Relaxed structures from a DFT study of AlMe3 adsorbed on amorphous SiO2 with 4.1 Si-CH3 per nm²

They can include metastable forms and reference structures, such as a clean host or a free molecule. Learned potentials proposed many of the starting structures, and made any amorphous part.

A slab (AlC9H33O54Si29), relaxed in r2SCAN+rVV10 with the first 34 atoms held:
126
Lattice="12.0481 0 0 -0.1842 12.0409 0 0 0 32" pbc="T T F"
H 6.495 8.504 5
H 1.397 2.37 5.221
H 5.891 4.253 5.189
H 11.44 11.547 5.236
O 0.269 11.591 5.618
O 0.771 2.226 5.933
O 8.161 3.645 6.092
H 10.633 4.226 6.212
Si 6.606 3.958 6.436
Si 6.571 8.685 6.449
Si 0.771 0.764 6.654
O 7.192 10.182 6.744
H 2.94 4.14 6.884
Si 9.444 3.98 7.027
O 5.941 2.668 7.147
O 7.549 7.546 7.092
O 5.076 8.57 7.086
O 2.237 0.405 7.21
O 6.488 5.182 7.481
O 9.145 0.083 7.704
O 11.695 0.874 7.784
O 9.067 5.368 7.81
O 3.884 10.753 7.875
O 9.703 2.679 7.951
Si 7.654 6.183 7.968
Si 7.948 10.878 8
Si 3.326 0.06 8.346
Si 10.2 1.178 8.301
Si 4.285 9.267 8.312
O 8.806 9.659 8.647
O 2.967 8.441 8.835
O 6.863 11.426 9.101
O 5.329 9.28 9.562
O 2.308 11.819 9.685
Si 2.994 4.306 8.335
O 2.992 5.9 8.478
O 4.47 1.163 8.66
Si 5.355 2.519 8.665
O 4.362 3.742 8.985
O 1.773 3.634 9.169
O 7.347 6.453 9.531
Si 2.849 7.03 9.594
O 6.513 2.625 9.81
O 10.335 1.087 9.902
Si 9.232 9.495 10.202
O 1.424 6.813 10.34
O 10.701 10.087 10.435
O 11.709 3.269 10.592
O 4.151 7.029 10.58
Si 1.28 3.345 10.689
O 9.066 7.981 10.712
Si 7.097 11.448 10.711
O 9.013 3.134 10.825
Si 10.438 2.331 10.941
Si 5.003 8.384 10.909
Si 7.564 2.407 11.028
Si 7.733 7.085 10.965
Si 2.047 0.329 11.134
O 7.902 0.835 11.07
O 8.198 10.352 11.089
O 1.981 1.96 11.209
O 0.381 11.836 11.412
O 6.444 7.952 11.505
O 1.667 4.597 11.681
Si 1.182 6.158 11.814
Si 11.454 10.611 11.766
O 5.879 11.196 11.755
O 4.014 9.247 11.86
O 8.097 6 12.08
O 0.286 9.325 12.196
O 2.878 11.699 12.221
O 10.73 1.767 12.412
O 7.036 2.727 12.533
O 11.742 6.198 12.468
O 1.971 7.218 12.785
Si 3.393 10.317 12.892
O 10.407 11.202 12.872
H 10.401 4.305 13.202
H 8.908 3.457 13.305
Si 1.16 8.549 13.318
Si 6.037 11.18 13.407
Si 10.304 0.659 13.519
Si 8.586 5.854 13.643
H 8.333 10.307 13.617
H 7.109 9.051 13.656
O 8.733 0.967 13.833
C 9.475 4.242 13.774
O 2.251 9.628 13.797
O 6.192 0.663 13.906
Si 7.328 1.813 13.892
Si 11.348 6.643 14.032
O 9.757 6.959 14.017
C 7.349 10.058 14.003
O 4.575 10.629 13.981
O 0.095 8.034 14.411
H 6.303 5.472 14.467
H 6.767 7.162 14.626
C 7.126 6.137 14.734
H 9.721 3.957 14.794
H 0.314 0.717 14.855
H -0.054 4.382 14.877
C 11.294 0.835 15.051
H 7.376 10.056 15.092
H 4.254 7.926 15.22
C -0.076 5.403 15.255
H 2.87 0.389 15.427
H 11.139 1.814 15.51
C 7.087 2.749 15.451
H 6.055 3.104 15.492
H 0.944 5.687 15.524
H 7.747 3.593 15.613
H 11.012 0.075 15.782
H 7.362 5.987 15.789
Al 4.161 10.393 16.039
C 3.89 8.437 16.12
H 1.666 11.134 16.052
H 11.381 5.417 16.173
H 2.833 8.167 16.222
C 2.632 11.631 16.177
H 7.217 2.046 16.278
H 6.319 11.876 16.435
C 5.809 11.041 16.922
H 4.42 7.984 16.965
H 6.554 10.262 17.109
H 2.796 0.093 17.15
H 5.504 11.413 17.908

A slab (AlC9H33O54Si29), relaxed in r2SCAN+rVV10 with the first 34 atoms held:
126
Lattice="12.0481 0 0 -0.1842 12.0409 0 0 0 32" pbc="T T F"
H 6.495 8.504 5
H 1.397 2.37 5.221
H 5.891 4.253 5.189
H 11.44 11.547 5.236
O 0.269 11.591 5.618
O 0.771 2.226 5.933
O 8.161 3.645 6.092
H 10.633 4.226 6.212
Si 6.606 3.958 6.436
Si 6.571 8.685 6.449
Si 0.771 0.764 6.654
O 7.192 10.182 6.744
H 2.94 4.14 6.884
Si 9.444 3.98 7.027
O 5.941 2.668 7.147
O 7.549 7.546 7.092
O 5.076 8.57 7.086
O 2.237 0.405 7.21
O 6.488 5.182 7.481
O 9.145 0.083 7.704
O 11.695 0.874 7.784
O 9.067 5.368 7.81
O 3.884 10.753 7.875
O 9.703 2.679 7.951
Si 7.654 6.183 7.968
Si 7.948 10.878 8
Si 3.326 0.06 8.346
Si 10.2 1.178 8.301
Si 4.285 9.267 8.312
O 8.806 9.659 8.647
O 2.967 8.441 8.835
O 6.863 11.426 9.101
O 5.329 9.28 9.562
O 2.308 11.819 9.685
Si 2.993 4.306 8.335
O 2.992 5.901 8.478
O 4.47 1.163 8.66
Si 5.355 2.519 8.665
O 4.362 3.742 8.985
O 1.772 3.634 9.169
O 7.347 6.453 9.531
Si 2.849 7.03 9.595
O 6.513 2.625 9.81
O 10.335 1.087 9.902
Si 9.232 9.495 10.202
O 1.424 6.813 10.34
O 10.701 10.087 10.435
O 11.709 3.27 10.592
O 4.151 7.029 10.58
Si 1.28 3.345 10.689
O 9.066 7.982 10.712
Si 7.097 11.448 10.711
O 9.012 3.135 10.825
Si 10.438 2.331 10.941
Si 5.003 8.384 10.909
Si 7.564 2.407 11.028
Si 7.733 7.086 10.965
Si 2.047 0.33 11.134
O 7.901 0.836 11.07
O 8.198 10.352 11.089
O 1.981 1.96 11.209
O 0.381 11.837 11.411
O 6.444 7.952 11.505
O 1.666 4.597 11.681
Si 1.182 6.159 11.814
Si 11.454 10.612 11.766
O 5.879 11.196 11.754
O 4.014 9.247 11.86
O 8.097 6 12.08
O 0.288 9.327 12.196
O 2.877 11.699 12.221
O 10.73 1.768 12.412
O 7.035 2.728 12.533
O 11.742 6.199 12.468
O 1.971 7.219 12.786
Si 3.392 10.317 12.892
O 10.407 11.202 12.872
H 10.401 4.305 13.204
H 8.907 3.458 13.306
Si 1.16 8.55 13.318
Si 6.037 11.181 13.407
Si 10.304 0.659 13.519
Si 8.586 5.855 13.643
H 8.333 10.307 13.618
H 7.109 9.052 13.656
O 8.732 0.967 13.832
C 9.474 4.242 13.775
O 2.252 9.628 13.798
O 6.191 0.663 13.905
Si 7.327 1.814 13.891
Si 11.347 6.644 14.032
O 9.756 6.96 14.017
C 7.349 10.058 14.004
O 4.575 10.63 13.981
O 0.094 8.035 14.41
H 6.303 5.47 14.468
H 6.764 7.162 14.622
C 7.125 6.138 14.733
H 9.719 3.958 14.796
H 0.312 0.724 14.856
H -0.056 4.384 14.879
C 11.292 0.837 15.051
H 7.375 10.057 15.093
C -0.076 5.404 15.255
H 4.247 7.935 15.25
H 2.876 0.408 15.404
H 11.133 1.814 15.511
C 7.087 2.748 15.451
H 6.052 3.094 15.496
H 0.945 5.688 15.522
H 7.74 3.599 15.609
H 11.013 0.074 15.781
H 7.361 5.991 15.789
Al 4.157 10.41 16.04
H 1.667 11.162 16.04
C 3.874 8.457 16.14
H 11.383 5.421 16.175
H 2.816 8.193 16.233
C 2.633 11.658 16.163
H 7.227 2.048 16.278
H 6.322 11.885 16.431
C 5.808 11.054 16.92
H 4.392 8.012 16.996
H 2.796 0.128 17.131
H 6.548 10.271 17.11
H 5.505 11.43 17.905

A slab (AlC9H33O54Si29), relaxed in r2SCAN+rVV10 with the first 34 atoms held:
126
Lattice="12.0481 0 0 -0.1842 12.0409 0 0 0 32" pbc="T T F"
H 6.495 8.504 5
H 1.397 2.37 5.221
H 5.891 4.253 5.189
H 11.44 11.547 5.236
O 0.269 11.591 5.618
O 0.771 2.226 5.933
O 8.161 3.645 6.092
H 10.633 4.226 6.212
Si 6.606 3.958 6.436
Si 6.571 8.685 6.449
Si 0.771 0.764 6.654
O 7.192 10.182 6.744
H 2.94 4.14 6.884
Si 9.444 3.98 7.027
O 5.941 2.668 7.147
O 7.549 7.546 7.092
O 5.076 8.57 7.086
O 2.237 0.405 7.21
O 6.488 5.182 7.481
O 9.145 0.083 7.704
O 11.695 0.874 7.784
O 9.067 5.368 7.81
O 3.884 10.753 7.875
O 9.703 2.679 7.951
Si 7.654 6.183 7.968
Si 7.948 10.878 8
Si 3.326 0.06 8.346
Si 10.2 1.178 8.301
Si 4.285 9.267 8.312
O 8.806 9.659 8.647
O 2.967 8.441 8.835
O 6.863 11.426 9.101
O 5.329 9.28 9.562
O 2.308 11.819 9.685
Si 2.997 4.307 8.335
O 3 5.901 8.482
O 4.471 1.162 8.66
Si 5.356 2.518 8.665
O 4.363 3.741 8.986
O 1.774 3.635 9.168
O 7.342 6.453 9.528
Si 2.849 7.031 9.596
O 6.515 2.627 9.809
O 10.335 1.084 9.902
Si 9.226 9.493 10.204
O 1.421 6.813 10.336
O 10.697 10.078 10.441
O 11.71 3.268 10.586
O 4.145 7.037 10.589
Si 1.28 3.344 10.686
O 9.062 7.979 10.711
Si 7.097 11.454 10.712
O 9.018 3.136 10.82
Si 10.441 2.329 10.939
Si 5.004 8.389 10.914
Si 7.569 2.411 11.025
Si 7.731 7.081 10.963
Si 2.036 0.329 11.13
O 7.907 0.839 11.065
O 8.192 10.351 11.093
O 1.981 1.96 11.208
O 0.363 11.849 11.391
O 6.444 7.95 11.505
O 1.662 4.596 11.68
Si 1.176 6.157 11.809
Si 11.454 10.615 11.764
O 5.877 11.214 11.757
O 4.033 9.257 11.878
O 8.095 5.989 12.07
O 0.311 9.345 12.191
O 2.846 11.686 12.226
O 10.737 1.767 12.41
O 7.045 2.737 12.53
O 11.734 6.202 12.457
O 1.966 7.212 12.784
Si 3.386 10.319 12.904
O 10.412 11.2 12.876
H 10.41 4.315 13.184
H 8.927 3.452 13.292
Si 1.161 8.547 13.315
Si 6.025 11.205 13.411
Si 10.308 0.66 13.518
Si 8.583 5.846 13.633
H 7.086 9.064 13.586
H 8.311 10.314 13.72
O 8.736 0.965 13.823
C 9.487 4.242 13.76
O 2.269 9.598 13.814
O 6.199 0.686 13.907
Si 7.342 1.827 13.892
Si 11.338 6.646 14.021
O 9.747 6.959 14.008
C 7.301 10.043 14.016
O 4.553 10.686 13.989
O 0.082 8.039 14.397
H 6.306 5.443 14.461
H 6.74 7.143 14.575
C 7.116 6.128 14.714
H 9.741 3.957 14.779
H 0.306 0.71 14.875
H -0.041 4.391 14.862
C 11.285 0.841 15.056
H 7.251 9.963 15.102
C -0.081 5.409 15.246
H 4.027 8.035 15.344
H 2.557 0.205 15.379
H 11.134 1.825 15.505
C 7.132 2.765 15.452
H 6.091 3.085 15.534
H 0.931 5.705 15.53
H 7.767 3.633 15.582
H 10.99 0.089 15.791
H 7.348 6.01 15.774
Al 4.177 10.544 16.054
H 1.569 10.852 16.101
H 11.365 5.407 16.157
C 4.309 8.585 16.249
C 2.452 11.491 16.172
H 7.319 2.069 16.273
H 5.319 8.259 16.519
H 6.653 11.474 16.56
H 5.575 0.637 16.811
C 5.618 11.611 16.883
H 3.647 8.224 17.044
H 2.565 0.002 17.116
H 5.603 11.366 17.953

A slab (AlC9H33O54Si29), relaxed in r2SCAN+rVV10 with the first 34 atoms held:
126
Lattice="12.0481 0 0 -0.1842 12.0409 0 0 0 32" pbc="T T F"
H 6.495 8.504 5
H 1.397 2.37 5.221
H 5.891 4.253 5.189
H 11.44 11.547 5.236
O 0.269 11.591 5.618
O 0.771 2.226 5.933
O 8.161 3.645 6.092
H 10.633 4.226 6.212
Si 6.606 3.958 6.436
Si 6.571 8.685 6.449
Si 0.771 0.764 6.654
O 7.192 10.182 6.744
H 2.94 4.14 6.884
Si 9.444 3.98 7.027
O 5.941 2.668 7.147
O 7.549 7.546 7.092
O 5.076 8.57 7.086
O 2.237 0.405 7.21
O 6.488 5.182 7.481
O 9.145 0.083 7.704
O 11.695 0.874 7.784
O 9.067 5.368 7.81
O 3.884 10.753 7.875
O 9.703 2.679 7.951
Si 7.654 6.183 7.968
Si 7.948 10.878 8
Si 3.326 0.06 8.346
Si 10.2 1.178 8.301
Si 4.285 9.267 8.312
O 8.806 9.659 8.647
O 2.967 8.441 8.835
O 6.863 11.426 9.101
O 5.329 9.28 9.562
O 2.308 11.819 9.685
Si 2.992 4.304 8.333
O 2.98 5.899 8.471
O 4.467 1.166 8.659
Si 5.353 2.521 8.665
O 4.361 3.746 8.983
O 1.773 3.629 9.169
O 7.315 6.459 9.524
Si 2.844 7.028 9.586
O 6.509 2.631 9.81
O 10.32 1.084 9.901
Si 9.223 9.478 10.208
O 1.414 6.822 10.327
O 10.714 9.997 10.477
O 11.706 3.262 10.581
O 4.142 7.02 10.574
Si 1.275 3.34 10.686
O 9.019 7.971 10.72
Si 7.108 11.456 10.708
O 9.01 3.144 10.818
Si 10.43 2.332 10.934
Si 4.966 8.395 10.91
Si 7.561 2.416 11.027
Si 7.681 7.085 10.965
Si 2.001 0.326 11.12
O 7.905 0.846 11.068
O 8.222 10.373 11.091
O 1.981 1.959 11.215
O 0.299 11.896 11.301
O 6.404 7.964 11.519
O 1.648 4.602 11.675
O 5.883 11.191 11.727
Si 1.158 6.161 11.793
O 3.912 9.236 11.82
Si 11.464 10.636 11.756
O 8.028 5.978 12.066
O 0.437 9.459 12.216
O 2.722 11.636 12.263
O 10.719 1.777 12.409
O 11.704 6.213 12.409
O 7.035 2.733 12.532
O 1.942 7.214 12.783
Si 3.374 10.3 12.913
O 10.431 11.209 12.882
H 10.366 4.311 13.179
H 8.893 3.439 13.307
Si 1.162 8.548 13.334
Si 6.004 11.182 13.389
Si 10.302 0.669 13.518
Si 8.533 5.838 13.622
H 8.322 10.338 13.696
O 8.73 0.964 13.83
C 9.446 4.241 13.76
H 7.106 9.072 13.755
O 6.181 0.668 13.891
Si 7.321 1.807 13.886
O 4.572 10.633 13.898
Si 11.292 6.642 13.971
O 9.701 6.955 13.968
O 2.308 9.55 13.953
C 7.324 10.098 14.052
O 0.016 8.048 14.339
H 6.27 5.425 14.475
H 6.699 7.127 14.601
C 7.08 6.112 14.726
H 0.311 0.753 14.843
H 9.708 3.975 14.782
H 11.957 4.39 14.817
C 11.293 0.884 15.043
H 7.311 10.149 15.143
C 11.939 5.412 15.189
H 2.937 7.032 15.278
H 0.914 5.701 15.441
H 11.146 1.883 15.461
C 7.086 2.728 15.457
H 6.073 3.132 15.484
H 7.783 3.534 15.656
H 11.015 0.153 15.804
H 7.329 5.981 15.781
H -0.013 10.003 15.933
H 11.363 5.431 16.118
Al 2.559 9.473 16.208
H 7.162 1.998 16.266
C 2.943 7.534 16.251
H 3.943 11.678 16.358
H 5.008 10.287 16.562
H 3.939 7.36 16.674
C 0.766 10.128 16.689
C 4.008 10.67 16.776
H 2.234 6.998 16.891
H 0.796 11.186 16.966
H 0.416 9.583 17.574
H 3.931 10.777 17.866

A slab (AlC9H33O54Si29), relaxed in r2SCAN+rVV10 with the first 34 atoms held:
126
Lattice="12.0481 0 0 -0.1842 12.0409 0 0 0 32" pbc="T T F"
H 6.495 8.504 5
H 1.397 2.37 5.221
H 5.891 4.253 5.189
H 11.44 11.547 5.236
O 0.269 11.591 5.618
O 0.771 2.226 5.933
O 8.161 3.645 6.092
H 10.633 4.226 6.212
Si 6.606 3.958 6.436
Si 6.571 8.685 6.449
Si 0.771 0.764 6.654
O 7.192 10.182 6.744
H 2.94 4.14 6.884
Si 9.444 3.98 7.027
O 5.941 2.668 7.147
O 7.549 7.546 7.092
O 5.076 8.57 7.086
O 2.237 0.405 7.21
O 6.488 5.182 7.481
O 9.145 0.083 7.704
O 11.695 0.874 7.784
O 9.067 5.368 7.81
O 3.884 10.753 7.875
O 9.703 2.679 7.951
Si 7.654 6.183 7.968
Si 7.948 10.878 8
Si 3.326 0.06 8.346
Si 10.2 1.178 8.301
Si 4.285 9.267 8.312
O 8.806 9.659 8.647
O 2.967 8.441 8.835
O 6.863 11.426 9.101
O 5.329 9.28 9.562
O 2.308 11.819 9.685
Si 2.945 4.284 8.349
O 2.982 5.879 8.505
Si 5.341 2.518 8.646
O 4.479 1.149 8.659
O 4.305 3.699 9.001
O 1.696 3.624 9.178
O 7.34 6.465 9.527
Si 2.862 7.031 9.602
O 6.566 2.656 9.693
O 10.263 1.058 9.905
Si 9.239 9.509 10.208
O 1.446 6.805 10.36
O 10.764 9.945 10.444
O 4.156 7.051 10.593
Si 1.242 3.294 10.71
O 9.014 8.016 10.749
Si 7.123 11.518 10.707
O 11.68 3.123 10.763
O 8.995 3.138 10.914
Si 5.001 8.413 10.929
Si 10.352 2.221 11.036
Si 7.491 2.506 11.016
Si 7.707 7.085 10.971
Si 2.022 0.3 11.121
O 8.304 10.493 11.079
O 7.794 0.933 11.157
O 2 1.931 11.208
O 0.326 11.84 11.286
O 6.437 7.966 11.525
O 1.657 4.551 11.682
Si 11.608 10.483 11.703
O 5.894 11.205 11.712
Si 1.196 6.116 11.81
O 4.034 9.26 11.912
O 0.619 9.302 12.03
O 8.069 5.967 12.055
O 6.705 3.039 12.32
O 2.767 11.643 12.251
O 11.732 6.18 12.4
O 10.455 1.54 12.486
H 3.768 2.316 12.717
O 2.012 7.106 12.838
Si 3.427 10.335 12.963
O 10.714 10.961 12.976
H 10.22 4.103 13.295
Si 1.271 8.507 13.289
Si 6.036 11.34 13.361
Si 10.889 0.45 13.626
H 1.176 1.35 13.601
C 4.21 2.71 13.631
H 8.675 3.327 13.591
Si 8.518 5.811 13.628
Si 6.022 2.428 13.688
H 3.989 3.78 13.664
H 7.096 9.219 13.701
H 8.338 10.455 13.686
O 6.427 0.845 13.755
C 9.303 4.157 13.884
Si 11.328 6.651 13.944
O 2.356 9.536 13.901
O 4.589 10.863 13.938
O 9.731 6.89 13.967
C 7.331 10.232 14.034
C 0.509 0.885 14.326
O 0.053 8.075 14.262
H 6.194 5.657 14.407
H 3.715 2.232 14.48
H 8.617 0.592 14.609
H 6.827 7.298 14.587
H 1.015 0.004 14.731
C 7.07 6.239 14.692
H 9.566 4.035 14.936
H 11.878 4.404 14.867
C 9.638 0.573 14.991
O 6.676 3.082 15.008
H 0.386 1.596 15.148
H 7.317 10.246 15.126
C -0.068 5.441 15.184
H 0.994 5.643 15.343
H 9.84 1.514 15.513
H 7.272 6.043 15.746
H 9.545 11.799 15.712
H 11.476 5.555 16.147
Al 7.286 2.479 16.49
H 5.826 0.356 16.561
H 8.631 4.605 17.097
C 6.563 0.826 17.215
H 7.36 0.096 17.39
H 9.549 3.152 17.478
C 8.543 3.587 17.482
H 6.087 0.993 18.186
H 8.25 3.654 18.534

A slab (AlC9H33O54Si29), relaxed in r2SCAN+rVV10 with the first 34 atoms held:
126
Lattice="12.0481 0 0 -0.1842 12.0409 0 0 0 32" pbc="T T F"
H 6.495 8.504 5
H 1.397 2.37 5.221
H 5.891 4.253 5.189
H 11.44 11.547 5.236
O 0.269 11.591 5.618
O 0.771 2.226 5.933
O 8.161 3.645 6.092
H 10.633 4.226 6.212
Si 6.606 3.958 6.436
Si 6.571 8.685 6.449
Si 0.771 0.764 6.654
O 7.192 10.182 6.744
H 2.94 4.14 6.884
Si 9.444 3.98 7.027
O 5.941 2.668 7.147
O 7.549 7.546 7.092
O 5.076 8.57 7.086
O 2.237 0.405 7.21
O 6.488 5.182 7.481
O 9.145 0.083 7.704
O 11.695 0.874 7.784
O 9.067 5.368 7.81
O 3.884 10.753 7.875
O 9.703 2.679 7.951
Si 7.654 6.183 7.968
Si 7.948 10.878 8
Si 3.326 0.06 8.346
Si 10.2 1.178 8.301
Si 4.285 9.267 8.312
O 8.806 9.659 8.647
O 2.967 8.441 8.835
O 6.863 11.426 9.101
O 5.329 9.28 9.562
O 2.308 11.819 9.685
Si 2.945 4.284 8.349
O 2.982 5.879 8.506
Si 5.341 2.518 8.646
O 4.479 1.149 8.659
O 4.305 3.699 9.001
O 1.696 3.624 9.179
O 7.339 6.465 9.526
Si 2.862 7.031 9.603
O 6.566 2.655 9.693
O 10.263 1.058 9.905
Si 9.239 9.509 10.209
O 1.445 6.806 10.361
O 10.763 9.946 10.444
O 4.155 7.051 10.594
Si 1.242 3.294 10.71
O 9.013 8.016 10.749
Si 7.123 11.518 10.707
O 11.68 3.123 10.762
O 8.995 3.138 10.914
Si 5.001 8.413 10.93
Si 10.352 2.221 11.036
Si 7.491 2.505 11.016
Si 7.706 7.085 10.971
Si 2.022 0.3 11.121
O 8.303 10.493 11.079
O 7.794 0.932 11.158
O 1.999 1.931 11.209
O 0.325 11.841 11.284
O 6.437 7.966 11.525
O 1.656 4.551 11.683
Si 11.608 10.483 11.704
O 5.892 11.205 11.712
Si 1.196 6.117 11.811
O 4.034 9.26 11.912
O 0.619 9.303 12.03
O 8.069 5.966 12.054
O 6.706 3.039 12.32
O 2.765 11.643 12.251
O 11.732 6.181 12.4
O 10.457 1.54 12.486
H 3.767 2.323 12.721
O 2.011 7.107 12.838
Si 3.426 10.335 12.964
O 10.714 10.962 12.977
H 10.221 4.105 13.295
Si 1.27 8.507 13.289
Si 6.034 11.34 13.36
Si 10.886 0.45 13.627
H 1.196 1.296 13.609
C 4.211 2.716 13.634
H 8.677 3.327 13.59
Si 8.517 5.811 13.627
Si 6.023 2.429 13.689
H 3.994 3.786 13.667
H 7.093 9.22 13.702
H 8.336 10.454 13.687
O 6.424 0.846 13.754
C 9.303 4.157 13.883
Si 11.327 6.653 13.944
O 2.355 9.536 13.901
O 4.587 10.864 13.938
O 9.729 6.891 13.966
C 7.329 10.232 14.034
C 0.499 0.886 14.34
O 0.051 8.077 14.262
H 6.194 5.653 14.407
H 3.716 2.24 14.484
H 8.61 0.595 14.602
H 6.822 7.297 14.58
C 7.068 6.239 14.69
H 0.972 0.016 14.804
H 9.566 4.035 14.935
H 11.876 4.406 14.868
C 9.629 0.572 14.988
O 6.68 3.081 15.009
H 0.373 1.643 15.119
H 7.314 10.247 15.126
C -0.07 5.443 15.185
H 0.992 5.646 15.344
H 9.832 1.512 15.513
H 7.271 6.049 15.745
H 9.531 11.797 15.707
H 11.474 5.557 16.147
Al 7.298 2.479 16.488
H 5.859 0.34 16.557
H 8.618 4.616 17.108
C 6.578 0.827 17.219
H 7.378 0.109 17.422
H 9.571 3.175 17.436
C 8.558 3.589 17.474
H 6.079 1.003 18.177
H 8.29 3.629 18.534
